Relaxed structures from a DFT study of an O vacancy near the interface of monoclinic HfO2(001) on amorphous SiO2

They can include metastable forms and reference structures, such as a clean host or a free molecule. Learned potentials proposed many of the starting structures, and made any amorphous part.

A periodic cell (Hf50O177Si39), relaxed in r2SCAN:
266
Lattice="11.4649 0 0 0.1224 11.5557 0 0 0 26.6217" pbc="T T T"
O 10.467 1.821 0.115
O 0.468 4.079 0.068
O 2.86 8.643 0.092
O 7.898 8.815 0.086
O 3.422 11.328 0.083
O 1.144 6.734 0.194
O 6.163 4.167 0.31
O 2.758 2.305 0.512
O 9.572 5.327 0.466
O 0.566 9.31 0.513
O 7.434 0.238 0.633
Hf 5.657 11.402 0.691
O 5.43 7.008 0.756
Hf 3.52 6.78 0.955
Hf 9.969 9.013 0.962
Hf 0.759 2.234 1.226
Hf 7.763 4.484 1.261
Hf 9.105 0.776 1.409
Hf 4.725 3.196 1.388
Hf 2.391 10.101 1.549
Hf 0.104 5.589 1.573
O 3.602 4.896 1.749
Hf 6.802 7.981 1.672
O 1.175 0.314 1.773
O 8.3 2.676 1.82
O 5.839 9.722 1.885
O 10.601 7.349 1.987
O 5.463 1.448 2.366
O 10.119 10.684 2.399
O 0.9 3.776 2.546
O 7.731 6.165 2.471
O 3.278 8.355 2.568
O 10.804 1.746 2.748
O 8.595 8.67 2.715
O 6.282 4.016 2.834
O 1.66 6.275 2.803
O 3.851 10.971 2.769
O 3.536 2.856 3.232
O 10.295 5.108 3.208
O 8.133 0.555 3.295
O 1.24 9.739 3.273
O 5.876 7.581 3.499
Hf 0.206 0.004 3.658
Hf 7.138 2.293 3.696
Hf 2.61 4.621 3.692
Hf 9.479 6.974 3.708
Hf 4.83 9.352 3.748
Hf 3.968 1.056 4.029
Hf 1.767 7.933 4.127
Hf 8.662 10.298 4.1
Hf 10.854 3.355 4.157
Hf 6.31 5.689 4.178
O 1.932 0.788 4.41
O 8.851 3.039 4.509
O 4.313 5.393 4.475
O 6.648 10.033 4.457
O 11.218 7.561 4.552
O 5.861 1.313 5.04
O 10.546 10.551 5.048
O 1.308 3.637 5.103
O 8.218 5.93 5.119
O 3.645 8.249 5.16
O 11.148 1.472 5.343
O 4.368 10.728 5.347
O 6.599 3.781 5.394
O 2.057 6.082 5.407
O 8.944 8.389 5.37
O 3.595 2.046 5.911
O 1.362 8.973 5.92
O 8.28 11.296 5.934
O 10.498 4.39 5.957
O 5.955 6.591 6.059
Hf 1.592 1.739 6.291
Hf 10.849 8.623 6.341
Hf 6.278 10.964 6.3
Hf 8.479 4.056 6.352
Hf 3.923 6.36 6.376
Hf 9.906 0.415 6.715
Hf 5.319 2.748 6.723
Hf 3.108 9.655 6.745
Hf 0.777 5.064 6.788
Hf 7.702 7.347 6.791
O 2.145 11.45 7.046
O 8.975 2.238 7.132
O 4.368 4.533 7.138
O 6.717 9.125 7.101
O 11.316 6.856 7.225
O 10.888 10.277 7.647
O 6.218 1.05 7.662
O 1.664 3.354 7.72
O 8.584 5.655 7.771
O 4.011 7.959 7.77
O 4.785 10.525 7.937
O 0.108 1.292 7.959
O 7.025 3.63 8.001
O 2.45 5.925 8.033
O 9.356 8.197 8.032
O 8.834 0.085 8.527
O 2.014 9.305 8.508
O 4.292 2.436 8.559
O 11.167 4.711 8.627
O 6.679 7.04 8.69
Hf 7.922 1.877 8.911
Hf 5.679 8.814 8.947
Hf 1.104 11.121 8.888
Hf 3.335 4.217 8.975
Hf 10.243 6.52 9.069
Hf 4.715 0.599 9.299
Hf 0.178 2.896 9.383
Hf 7.122 5.21 9.438
Hf 9.394 9.835 9.362
Hf 2.51 7.561 9.453
O 2.72 0.256 9.689
O 7.405 9.54 9.733
O 9.652 2.444 9.87
O 5.114 4.902 9.857
O 0.541 7.12 9.907
O 11.274 10.134 10.208
O 6.606 0.845 10.259
O 2.051 3.173 10.321
O 8.986 5.383 10.401
O 4.447 7.738 10.396
O 7.349 3.298 10.544
O 5.15 10.237 10.518
O 0.48 1.001 10.563
O 2.846 5.608 10.619
O 9.7 7.928 10.73
O 4.339 1.603 11.104
O 2.13 8.861 11.101
O 8.986 10.96 11.144
O 11.275 3.869 11.261
O 6.74 6.128 11.532
Hf 2.334 1.221 11.562
Hf 9.236 3.632 11.595
Hf 4.735 5.931 11.62
Hf 7.076 10.467 11.611
Hf 0.135 8.266 11.7
Hf 6.151 2.202 11.807
Hf 10.77 11.542 11.843
Hf 3.866 9.481 11.909
Hf 1.591 4.589 12.025
Hf 8.44 7.044 12.393
O 7.541 8.768 12.391
O 3.036 11.151 12.383
O 5.037 3.864 12.477
O 1.489 6.883 12.537
O 11.022 9.841 12.717
O 9.662 1.663 12.799
O 7.231 0.678 12.883
O 2.582 2.905 12.895
O 4.018 7.739 13.02
O 7.633 3.081 13.061
O 9.385 4.946 13.091
O 5.47 10.531 13.085
O 0.719 0.666 13.164
O 3.313 5.409 13.247
O 10.524 7.08 13.154
Si 4.046 3.15 13.581
O 0.517 4.786 13.644
Si 2.725 6.894 13.577
O 4.796 1.623 13.675
Si 8.274 1.71 13.653
Si 10.631 5.595 13.921
Si 5.052 0.05 14.263
O 1.607 9.809 14.275
O 8.165 6.949 14.385
Si 0.861 11.288 14.477
O 4.055 3.703 15.062
O 2.267 7.373 15.056
O 3.964 11.015 15.118
O 10.812 11.052 15.061
O 8.235 1.668 15.276
O 6.19 0.203 15.387
O 10.475 5.407 15.52
Si 1.593 8.77 15.538
O 8.951 9.186 15.559
O 1.559 0.386 15.735
Si 8.321 7.69 15.794
O 11.507 8.652 15.966
Si 10.356 9.817 16.019
Si 6.934 1.341 16.241
Si 2.92 11.066 16.334
O 6.015 2.665 16.47
Si 4.649 3.54 16.548
O 6.863 7.778 16.464
O 2.45 9.542 16.687
O 9.239 7.007 16.983
O 4.912 5.016 17.125
Si 10.413 5.896 17.051
O 3.467 2.84 17.389
O 0.403 6.471 17.518
O 10.251 10.382 17.514
O 3.398 0.219 17.643
O 4.612 7.672 17.627
O 7.267 0.744 17.702
Si 6.12 8.299 17.782
O 6.34 9.891 17.825
O 10.097 4.73 18.171
Si 4.388 6.135 18.19
Si 3.052 1.634 18.362
O 2.815 5.895 18.484
O 1.481 1.675 18.707
Si 7.038 11.055 18.706
Si 1.311 6.347 18.855
Si 10.055 10.597 19.09
O 6.666 7.715 19.214
O 8.457 10.651 19.395
O 10.699 0.397 19.509
O 1.369 7.76 19.616
O 3.985 1.761 19.664
Si 10.694 4.42 19.672
O 0.617 5.247 19.818
O 5.919 11.369 19.829
Si 0.362 1.49 19.871
Si 5.961 6.394 19.884
O 10.753 9.382 19.908
O 11.021 2.876 19.986
O 7.152 5.338 20.207
O 1.799 10.177 20.449
Si 0.738 8.942 20.487
Si 4.813 0.788 20.654
O 9.654 4.891 20.815
O 1.167 1.046 21.231
O 5.214 6.714 21.309
Si 8.182 5.037 21.428
O 3.665 0.021 21.539
O 5.853 1.69 21.486
Si 2.181 11.275 21.592
O 5.108 4.125 21.973
O 0.567 8.493 22.04
O 7.673 3.638 22.126
Si 6.2 2.987 22.358
Si 4.922 5.655 22.494
O 8.164 6.279 22.499
O 1.706 10.63 23.027
O 3.459 5.785 23.109
Si 0.741 9.345 23.403
O 5.944 5.867 23.731
O 6.04 2.453 23.888
Si 7.339 6.645 23.864
O 10.76 9.809 23.935
O 7.04 8.191 24.206
O 10.098 0.69 24.329
O 11.157 2.99 24.429
O 1.711 4.575 24.413
O 8.255 10.399 24.49
O 3.512 1.445 24.59
Si 3.198 5.147 24.582
O 1.326 8.416 24.59
O 10.736 5.533 24.737
Si 9.783 10.751 24.794
Si 4.803 2.425 24.906
O 4.17 3.9 24.962
Si 0.297 4.346 25.074
O 8.155 6.043 25.129
Si 11.053 1.606 25.209
Si 7.232 9.408 25.277
O 1.1 1.083 25.66
O 3.416 6.221 25.709
Si 9.653 6.236 25.709
O 5.912 10.208 25.713
Si 2.734 1.102 25.975
O 10.111 7.741 25.976
Si 1.36 8.219 26.189
O 5.212 1.827 26.376
O 9.949 10.753 26.414

A periodic cell (Hf50O177Si39, charge +1, net moment 1 μB), relaxed in r2SCAN:
266
Lattice="11.4649 0 0 0.1224 11.5557 0 0 0 26.6217" pbc="T T T"
O 10.473 1.813 0.125
O 0.464 4.075 0.078
O 2.868 8.64 0.095
O 7.899 8.808 0.087
O 3.43 11.327 0.093
O 1.159 6.723 0.199
O 6.168 4.169 0.32
O 2.761 2.308 0.514
O 9.557 5.323 0.46
O 0.571 9.3 0.523
O 7.438 0.231 0.64
O 5.443 7.009 0.743
Hf 5.66 11.398 0.712
Hf 3.537 6.779 0.951
Hf 9.974 9.007 0.971
Hf 0.763 2.228 1.239
Hf 7.767 4.475 1.277
Hf 9.108 0.769 1.421
Hf 4.733 3.195 1.408
Hf 0.111 5.584 1.586
Hf 2.399 10.095 1.559
Hf 6.809 7.973 1.682
O 1.185 0.31 1.782
O 8.304 2.666 1.833
O 3.609 4.899 1.754
O 5.849 9.716 1.894
O 10.604 7.339 1.989
O 5.468 1.439 2.376
O 10.125 10.675 2.405
O 7.733 6.157 2.483
O 0.905 3.769 2.557
O 3.285 8.343 2.57
O 8.601 8.662 2.721
O 10.809 1.738 2.759
O 6.285 4.006 2.846
O 1.657 6.266 2.817
O 3.86 10.963 2.777
O 3.541 2.852 3.24
O 10.295 5.099 3.211
O 8.136 0.546 3.304
O 1.249 9.733 3.28
O 5.875 7.57 3.5
Hf 7.146 2.284 3.71
Hf 2.615 4.617 3.704
Hf 9.484 6.966 3.717
Hf 0.336 11.553 3.668
Hf 4.836 9.345 3.757
Hf 3.974 1.05 4.04
Hf 1.773 7.927 4.135
Hf 8.668 10.29 4.11
Hf 10.86 3.349 4.167
Hf 6.315 5.682 4.19
O 1.94 0.781 4.421
O 8.858 3.032 4.522
O 4.319 5.385 4.487
O 6.654 10.022 4.469
O 11.224 7.556 4.559
O 5.867 1.307 5.051
O 1.315 3.633 5.114
O 8.225 5.925 5.129
O 10.553 10.546 5.057
O 3.651 8.244 5.168
O 11.156 1.468 5.354
O 6.606 3.776 5.406
O 2.064 6.078 5.418
O 8.95 8.385 5.379
O 4.375 10.723 5.357
O 3.602 2.044 5.92
O 1.369 8.972 5.927
O 8.287 11.293 5.942
O 10.505 4.389 5.965
O 5.961 6.591 6.066
Hf 1.6 1.736 6.3
Hf 10.857 8.621 6.348
Hf 6.285 10.961 6.309
Hf 8.487 4.053 6.361
Hf 3.931 6.356 6.386
Hf 9.914 0.412 6.723
Hf 5.326 2.744 6.734
Hf 0.784 5.06 6.797
Hf 7.709 7.345 6.8
Hf 3.115 9.652 6.752
O 8.985 2.235 7.144
O 6.727 9.123 7.115
O 2.157 11.449 7.062
O 4.376 4.53 7.152
O 11.326 6.854 7.236
O 6.227 1.047 7.676
O 1.672 3.351 7.734
O 10.896 10.275 7.658
O 8.592 5.652 7.785
O 4.018 7.957 7.78
O 0.117 1.29 7.971
O 7.032 3.627 8.013
O 2.458 5.923 8.046
O 9.365 8.195 8.042
O 4.794 10.524 7.95
O 8.841 0.083 8.538
O 2.02 9.302 8.517
O 4.297 2.431 8.573
O 11.174 4.708 8.638
O 6.683 7.036 8.698
Hf 7.931 1.875 8.918
Hf 1.115 11.119 8.898
Hf 3.341 4.213 8.984
Hf 5.687 8.812 8.955
Hf 10.255 6.518 9.074
Hf 4.725 0.595 9.312
Hf 0.189 2.893 9.391
Hf 7.129 5.208 9.442
Hf 9.401 9.834 9.366
Hf 2.517 7.56 9.457
O 2.731 0.247 9.713
O 7.414 9.533 9.747
O 9.663 2.443 9.882
O 5.12 4.899 9.868
O 0.549 7.119 9.922
O 11.281 10.131 10.22
O 6.616 0.843 10.273
O 2.062 3.17 10.342
O 8.99 5.393 10.423
O 4.451 7.735 10.408
O 5.161 10.234 10.533
O 0.492 1 10.574
O 7.36 3.298 10.556
O 2.85 5.606 10.636
O 9.709 7.929 10.742
O 4.35 1.603 11.126
O 2.136 8.866 11.112
O 8.994 10.958 11.156
O 11.287 3.874 11.275
O 6.745 6.131 11.532
Hf 2.346 1.221 11.575
Hf 9.248 3.631 11.601
Hf 4.743 5.936 11.619
Hf 7.087 10.459 11.622
Hf 0.145 8.272 11.707
Hf 6.164 2.204 11.814
Hf 10.778 11.542 11.844
Hf 3.869 9.487 11.918
Hf 1.6 4.587 12.035
Hf 8.454 7.035 12.364
O 7.558 8.76 12.405
O 3.05 11.157 12.415
O 5.053 3.868 12.493
O 1.496 6.896 12.563
O 11.041 9.848 12.734
O 9.674 1.661 12.805
O 7.237 0.675 12.902
O 2.593 2.91 12.924
O 4.026 7.754 13.043
O 7.643 3.081 13.077
O 9.4 4.94 13.102
O 5.485 10.531 13.104
O 0.721 0.669 13.179
O 10.529 7.083 13.169
O 3.327 5.414 13.267
Si 4.06 3.161 13.592
Si 2.738 6.899 13.588
O 4.804 1.633 13.711
Si 8.287 1.708 13.656
O 0.534 4.793 13.666
Si 10.642 5.596 13.923
Si 5.061 0.054 14.272
O 1.616 9.803 14.29
O 8.157 6.915 14.374
Si 0.859 11.281 14.48
O 4.1 3.728 15.085
O 2.296 7.367 15.088
O 3.978 11.005 15.133
O 10.815 11.037 15.08
O 8.259 1.658 15.285
O 6.187 0.209 15.418
O 10.48 5.41 15.532
Si 1.602 8.766 15.547
O 8.953 9.155 15.57
O 1.558 0.377 15.745
Si 8.318 7.661 15.765
O 11.516 8.636 15.978
Si 10.359 9.796 16.021
Si 6.968 1.332 16.249
Si 2.923 11.065 16.334
O 6.834 7.756 16.427
O 6.068 2.675 16.509
Si 4.691 3.51 16.553
O 2.461 9.537 16.703
O 9.182 6.97 16.997
Si 10.382 5.882 17.058
O 4.967 5.021 17.158
O 3.513 2.862 17.427
O 10.235 10.348 17.521
O 3.413 0.226 17.64
O 0.356 6.492 17.551
O 7.3 0.741 17.718
O 4.62 7.703 17.682
Si 6.162 8.314 17.747
O 6.396 9.88 17.847
Si 4.27 6.171 18.013
O 10.091 4.718 18.192
Si 3.081 1.63 18.376
O 2.778 5.899 18.442
O 1.512 1.694 18.719
Si 7.079 11.066 18.731
Si 1.26 6.358 18.875
Si 10.083 10.58 19.096
O 6.697 7.666 19.17
O 8.485 10.648 19.428
O 10.743 0.374 19.497
O 1.4 7.747 19.646
O 4.018 1.747 19.676
Si 10.709 4.388 19.679
O 0.633 5.22 19.823
O 5.934 11.344 19.834
Si 0.393 1.473 19.877
O 10.778 9.361 19.911
O 11.03 2.849 19.99
Si 6.117 6.407 19.961
O 7.217 5.293 20.205
Si 0.759 8.941 20.513
O 1.826 10.167 20.462
Si 4.837 0.769 20.67
O 9.692 4.868 20.845
O 1.197 1.036 21.235
O 5.141 6.638 21.211
O 5.896 1.663 21.486
Si 8.236 4.997 21.478
O 3.69 0.006 21.553
Si 2.203 11.264 21.613
O 5.145 4.094 21.951
O 0.582 8.486 22.056
O 7.699 3.616 22.155
Si 6.224 2.95 22.379
Si 4.901 5.603 22.481
O 8.156 6.294 22.467
O 1.721 10.621 23.039
O 3.444 5.752 23.081
Si 0.748 9.34 23.424
O 5.943 5.909 23.663
O 6.05 2.431 23.9
Si 7.345 6.668 23.857
O 10.763 9.808 23.934
O 7.042 8.207 24.196
O 10.105 0.686 24.334
O 11.158 2.983 24.438
O 1.711 4.563 24.423
O 8.26 10.399 24.492
O 3.517 1.444 24.6
Si 3.193 5.138 24.583
O 1.331 8.407 24.602
O 10.738 5.527 24.736
Si 9.788 10.748 24.802
Si 4.807 2.419 24.921
O 4.195 3.905 24.919
Si 0.294 4.338 25.086
O 8.163 6.038 25.093
Si 11.057 1.599 25.221
Si 7.235 9.418 25.289
O 1.106 1.074 25.663
O 3.433 6.225 25.689
Si 9.654 6.231 25.708
O 5.913 10.212 25.719
Si 2.736 1.098 25.986
O 10.11 7.736 25.976
Si 1.367 8.211 26.202
O 5.216 1.833 26.39
O 9.955 10.744 26.419

A periodic cell (Hf50O177Si39, charge +2), relaxed in r2SCAN:
266
Lattice="11.4649 0 0 0.1224 11.5557 0 0 0 26.6217" pbc="T T T"
O 10.504 1.815 0.131
O 0.513 4.072 0.073
O 2.895 8.639 0.102
O 7.924 8.799 0.095
O 3.46 11.327 0.098
O 1.202 6.713 0.217
O 6.181 4.171 0.327
O 2.793 2.306 0.512
O 9.578 5.301 0.467
O 0.588 9.286 0.533
O 7.456 0.224 0.643
O 5.476 7.002 0.727
Hf 5.681 11.387 0.708
Hf 3.572 6.77 0.929
Hf 9.995 8.991 0.983
Hf 0.791 2.213 1.243
Hf 7.782 4.461 1.287
Hf 9.13 0.757 1.425
Hf 4.744 3.187 1.409
Hf 0.13 5.568 1.592
Hf 2.414 10.084 1.566
Hf 6.825 7.967 1.69
O 1.201 0.296 1.792
O 8.313 2.649 1.842
O 3.62 4.898 1.756
O 5.857 9.706 1.899
O 10.623 7.325 2.007
O 5.472 1.423 2.374
O 10.139 10.658 2.422
O 7.744 6.142 2.493
O 0.912 3.754 2.558
O 3.29 8.316 2.575
O 8.616 8.643 2.731
O 10.822 1.721 2.762
O 1.647 6.24 2.85
O 3.864 10.94 2.792
O 6.293 3.988 2.851
O 3.542 2.834 3.236
O 10.297 5.075 3.212
O 8.145 0.523 3.309
O 1.255 9.71 3.288
O 5.877 7.548 3.5
Hf 7.152 2.261 3.709
Hf 2.617 4.597 3.712
Hf 9.49 6.939 3.723
Hf 0.335 11.529 3.673
Hf 4.835 9.319 3.762
Hf 3.975 1.033 4.038
Hf 1.772 7.905 4.142
Hf 8.672 10.269 4.117
Hf 10.861 3.329 4.167
Hf 6.315 5.662 4.193
O 1.941 0.757 4.425
O 8.86 3.009 4.532
O 4.319 5.364 4.497
O 6.657 9.994 4.475
O 11.226 7.512 4.593
O 5.866 1.281 5.053
O 1.309 3.61 5.114
O 8.224 5.9 5.143
O 10.554 10.517 5.077
O 3.648 8.216 5.178
O 11.151 1.44 5.36
O 6.604 3.75 5.407
O 2.064 6.051 5.446
O 8.95 8.356 5.393
O 4.372 10.69 5.37
O 3.597 2.021 5.916
O 1.364 8.949 5.939
O 10.5 4.378 5.976
O 8.282 11.267 5.953
O 5.961 6.561 6.078
Hf 1.597 1.703 6.293
Hf 6.282 10.925 6.31
Hf 8.482 4.032 6.365
Hf 3.932 6.33 6.396
Hf 10.855 8.592 6.361
Hf 9.906 0.383 6.731
Hf 5.326 2.711 6.723
Hf 0.774 5.04 6.805
Hf 7.711 7.315 6.809
Hf 3.109 9.619 6.761
O 6.712 9.087 7.122
O 2.145 11.414 7.072
O 8.981 2.211 7.154
O 4.365 4.494 7.155
O 11.357 6.851 7.306
O 6.218 1.014 7.681
O 1.647 3.325 7.723
O 10.888 10.242 7.687
O 8.584 5.621 7.813
O 4.006 7.928 7.796
O 0.103 1.254 7.973
O 7.012 3.597 8.009
O 4.784 10.489 7.961
O 2.452 5.881 8.078
O 9.357 8.165 8.053
O 1.991 9.252 8.541
O 8.844 0.058 8.555
O 4.274 2.384 8.555
O 11.16 4.681 8.668
O 6.667 7.006 8.714
Hf 7.916 1.839 8.911
Hf 1.084 11.074 8.896
Hf 3.324 4.16 8.965
Hf 5.677 8.779 8.958
Hf 10.261 6.508 9.112
Hf 4.713 0.56 9.3
Hf 0.153 2.846 9.369
Hf 7.104 5.175 9.44
Hf 9.399 9.791 9.392
Hf 2.478 7.518 9.473
O 2.719 0.181 9.703
O 7.397 9.542 9.735
O 9.636 2.412 9.894
O 5.071 4.86 9.879
O 0.539 7.034 10.07
O 6.59 0.817 10.285
O 2.046 3.085 10.298
O 11.29 10.087 10.277
O 4.425 7.679 10.433
O 7.333 3.276 10.542
O 8.968 5.397 10.468
O 0.465 0.952 10.571
O 5.144 10.194 10.552
O 2.778 5.558 10.7
O 9.686 7.955 10.723
O 4.317 1.58 11.109
O 2.156 8.735 11.164
O 8.978 10.941 11.18
O 11.278 3.764 11.295
Hf 2.328 1.126 11.534
O 6.699 6.07 11.503
Hf 9.226 3.607 11.608
Hf 4.709 5.905 11.624
Hf 7.07 10.456 11.619
Hf 6.129 2.2 11.796
Hf 0.159 8.316 11.81
Hf 3.892 9.423 11.943
Hf 10.746 11.551 11.872
Hf 1.606 4.415 11.98
Hf 8.411 7.01 12.271
O 7.503 8.725 12.35
O 3.026 11.077 12.399
O 4.949 3.841 12.543
O 11.021 9.879 12.811
O 7.194 0.693 12.924
O 9.627 1.655 12.855
O 2.521 2.805 12.893
O 7.587 3.103 13.045
O 9.448 4.843 13.142
O 10.437 7.07 13.089
O 4.165 7.735 13.138
O 5.492 10.496 13.144
O 0.693 0.655 13.2
O 3.19 5.492 13.247
O 1.446 7.564 13.334
O 0.603 5.008 13.54
Si 3.979 3.027 13.58
O 4.754 1.565 13.663
Si 8.225 1.75 13.68
Si 2.844 6.985 13.727
Si 10.643 5.631 13.893
Si 5.065 0.034 14.293
O 8.018 6.814 14.251
O 1.737 9.896 14.386
Si 0.877 11.318 14.533
O 3.79 3.539 15.068
O 10.892 10.944 15.21
O 4 10.974 15.173
O 8.165 1.809 15.31
O 6.129 0.363 15.457
O 10.55 5.486 15.516
O 2.782 7.405 15.479
O 9.101 8.896 15.485
Si 8.18 7.552 15.641
Si 1.734 8.87 15.624
O 1.595 0.53 15.721
O 0.213 8.513 15.944
Si 10.441 9.605 16.019
O 6.703 7.941 16.203
Si 6.843 1.554 16.263
O 5.958 2.95 16.437
Si 2.949 11.237 16.355
Si 4.532 3.76 16.468
O 4.549 5.422 16.608
O 2.433 9.734 16.821
O 8.758 6.649 16.894
Si 3.605 6.712 16.898
Si 10.129 5.806 17.041
O 4.471 7.95 17.444
O 3.515 0.517 17.544
Si 6.023 8.425 17.548
O 10.212 10.025 17.546
O 3.568 3.204 17.625
O 7.13 0.942 17.74
O 11.264 6.73 17.74
O 6.408 9.946 17.806
O 2.409 6.309 17.863
O 9.999 4.556 18.113
Si 3.147 1.848 18.407
O 1.57 1.814 18.706
Si 1.033 6.461 18.729
Si 7.039 11.175 18.681
O 6.503 7.6 18.922
Si 10.083 10.564 19.048
O 10.845 0.344 19.232
O 8.486 10.798 19.321
O 0.693 5.103 19.541
Si 10.731 4.313 19.573
O 4.055 1.831 19.727
O 1.241 7.704 19.701
Si 0.415 1.451 19.788
O 5.906 11.354 19.818
O 10.989 2.783 19.961
O 10.702 9.446 20.048
Si 6.358 6.578 20.073
O 7.403 5.428 20.179
O 1.827 10.098 20.474
Si 0.691 8.934 20.569
Si 4.84 0.79 20.68
O 9.815 4.882 20.802
O 5.184 6.619 21.116
O 1.161 0.974 21.161
O 3.674 0.013 21.525
O 5.935 1.635 21.511
Si 8.38 5.003 21.482
Si 2.193 11.235 21.588
O 5.225 4.097 21.884
O 7.762 3.626 22.087
O 0.552 8.473 22.109
Si 6.286 2.948 22.356
Si 4.95 5.587 22.433
O 8.26 6.301 22.467
O 3.5 5.749 23.035
O 1.721 10.624 23.033
Si 0.758 9.345 23.457
O 6.011 5.931 23.578
O 6.106 2.477 23.892
Si 7.411 6.67 23.852
O 10.784 9.813 23.988
O 7.104 8.205 24.188
O 10.123 0.696 24.353
O 11.211 2.98 24.434
O 1.744 4.593 24.396
O 8.279 10.413 24.512
O 3.56 1.451 24.595
Si 3.232 5.152 24.551
O 1.361 8.407 24.618
O 10.766 5.516 24.741
Si 9.804 10.764 24.832
Si 4.851 2.432 24.911
O 4.233 3.917 24.88
Si 0.341 4.339 25.083
O 8.194 6.012 25.089
Si 11.094 1.604 25.227
Si 7.265 9.413 25.299
O 1.141 1.071 25.666
O 3.475 6.242 25.654
Si 9.682 6.21 25.719
O 5.931 10.19 25.72
Si 2.776 1.098 25.981
O 10.132 7.714 25.993
Si 1.394 8.203 26.216
O 5.253 1.84 26.38
O 9.97 10.75 26.449
